Relaxed structures from a DFT study of the aqueous cleavage of the Si-Si bond of Si(OH)2-Si on an edge of a ten-atom cage cut from silicon and capped with H, as on a (100) face (a cluster model of silicon) by HF2⁻; 3 further explicit waters

They can include metastable forms and fragments. Learned potentials proposed many of the starting structures.

The reactants' complex (2 F, 23 H, 5 O and 10 Si atoms, charge -1, singlet), relaxed in B3LYP-D4 in a continuum of water:
40
pbc="F F F"
O -0.017 1.046 -2.377
Si 0.375 1.213 -0.771
O 0.476 2.801 -0.329
Si 2.517 0.313 -0.436
Si 3.083 0.817 1.787
Si 1.52 -0.142 3.254
Si 1.566 -2.47 2.961
Si 0.993 -3.005 0.748
Si 2.545 -2.015 -0.708
Si -1.162 -2.193 0.296
Si -1.224 0.134 0.588
Si -0.656 0.625 2.812
F -3.509 3.157 -1.463
F -2.421 1.821 -2.986
O -1.803 3.959 0.458
O -0.284 -1.421 -3.655
O -3.05 -0.816 -3.357
H -0.925 1.364 -2.644
H -0.36 3.258 -0.029
H 3.497 0.951 -1.364
H 4.435 0.281 2.111
H 3.125 2.294 1.978
H 1.893 0.188 4.661
H 2.926 -2.993 3.271
H 0.606 -3.119 3.898
H 1.017 -4.486 0.569
H 2.22 -2.378 -2.115
H 3.909 -2.536 -0.41
H -1.556 -2.561 -1.09
H -2.129 -2.841 1.228
H -2.596 0.64 0.296
H -1.598 -0.03 3.763
H -0.735 2.095 3.04
H -3.005 2.534 -2.169
H -2.085 3.578 1.304
H -2.48 3.668 -0.196
H -0.066 -0.593 -3.171
H 0.013 -2.136 -3.072
H -2.92 0.145 -3.207
H -2.135 -1.149 -3.474

The products' complex (2 F, 23 H, 5 O and 10 Si atoms, charge -1, singlet), relaxed in B3LYP-D4 in a continuum of water:
40
pbc="F F F"
O -1.552 2.047 -0.728
Si -2.347 0.637 -0.899
O -2.749 -0.068 0.508
Si -1.203 -0.741 -2.402
Si -0.187 -2.682 -1.543
Si 1.981 -2.465 -0.656
Si 3.292 -1.166 -2.106
Si 2.321 0.96 -2.326
Si 0.327 0.645 -3.521
Si 2.145 1.991 -0.22
Si 1.216 0.655 1.473
Si 2.166 -1.486 1.468
F -3.755 0.997 -1.657
F -2.896 1.242 2.626
O -1.659 -2.205 2.047
O -1.457 -0.324 4.133
O -1.591 3.24 1.648
H -0.239 0.502 1.267
H -2.84 0.477 1.372
H -2.21 -1.215 -3.396
H -0.042 -3.593 -2.716
H -1.098 -3.354 -0.579
H 2.548 -3.845 -0.59
H 4.674 -1.059 -1.56
H 3.379 -1.809 -3.448
H 3.215 1.816 -3.163
H 0.703 0.013 -4.818
H -0.324 1.948 -3.831
H 3.542 2.316 0.191
H 1.409 3.279 -0.335
H 1.434 1.322 2.786
H 3.622 -1.383 1.771
H 1.547 -2.344 2.515
H -1.554 2.542 0.143
H -1.548 -1.64 2.843
H -2.004 -1.578 1.38
H -1.974 -0.543 4.922
H -2.024 0.314 3.617
H -2.114 2.529 2.12
H -2.154 4.028 1.662

An intermediate (2 F, 23 H, 5 O and 10 Si atoms, charge -1, singlet), relaxed in B3LYP-D4 in a continuum of water:
40
pbc="F F F"
O -0.497 -2.223 2.286
Si -0.569 -0.686 1.582
O -1.996 0.222 1.704
Si 1.433 0.217 0.668
Si 1.297 1.509 -1.289
Si 0.377 0.318 -3.083
Si 1.828 -1.464 -3.554
Si 1.996 -2.848 -1.667
Si 2.842 -1.587 0.123
Si -0.163 -3.598 -1.147
Si -1.457 -1.767 -0.448
Si -1.712 -0.498 -2.407
F -0.014 -0.001 3.166
F -2.7 1.964 3.898
O -0.382 3.99 1.493
O -0.384 2.573 3.765
O -2.299 2.524 0.224
H -0.161 -2.215 3.196
H -2.146 0.709 2.537
H 2.207 1.056 1.638
H 2.68 1.939 -1.655
H 0.517 2.758 -1.06
H 0.265 1.205 -4.28
H 1.318 -2.252 -4.713
H 3.168 -0.934 -3.939
H 2.92 -3.984 -1.968
H 3.015 -2.477 1.308
H 4.203 -1.092 -0.239
H -0.714 -4.295 -2.349
H -0.067 -4.631 -0.074
H -2.823 -2.343 -0.195
H -2.318 -1.281 -3.525
H -2.611 0.677 -2.192
H -1.714 2.284 3.877
H 0.44 3.958 0.981
H -1.042 3.485 0.951
H -0.298 3.107 2.926
H -0.04 1.676 3.543
H -2.206 1.636 0.645
H -2.193 2.368 -0.726

An intermediate (2 F, 23 H, 5 O and 10 Si atoms, charge -1, singlet), relaxed in B3LYP-D4 in a continuum of water:
40
pbc="F F F"
O -0.027 -0.683 2.218
Si -1.417 -1.164 1.492
O -2.6 -0.037 1.64
Si -1.184 -1.988 -0.683
Si -1.687 -0.33 -2.275
Si 0.18 0.746 -3.192
Si 1.565 -0.954 -4.024
Si 2.527 -2.075 -2.204
Si 0.842 -3.157 -0.973
Si 3.644 -0.505 -0.863
Si 2.038 0.801 0.25
Si 1.29 2.06 -1.592
F -1.965 -2.368 2.438
F -0.335 3.246 2.814
O -2.057 2.431 0.86
O -3.061 0.785 4.285
O -0.4 1.264 4.144
H 0.661 -0.238 1.601
H -2.409 0.888 1.295
H -2.283 -2.998 -0.782
H -2.437 -1.008 -3.372
H -2.624 0.649 -1.654
H -0.319 1.575 -4.333
H 0.784 -1.884 -4.891
H 2.647 -0.372 -4.87
H 3.434 -3.15 -2.713
H 1.354 -3.533 0.376
H 0.49 -4.432 -1.665
H 4.474 -1.299 0.098
H 4.643 0.172 -1.754
H 2.953 1.851 0.86
H 0.272 3.083 -1.178
H 2.313 2.847 -2.356
H -1.618 2.498 -0.002
H -1.407 2.786 1.507
H -3.338 0.046 4.849
H -3.059 0.423 3.371
H -1.364 1.11 4.343
H -0.172 0.531 3.52
H -0.35 2.383 3.412
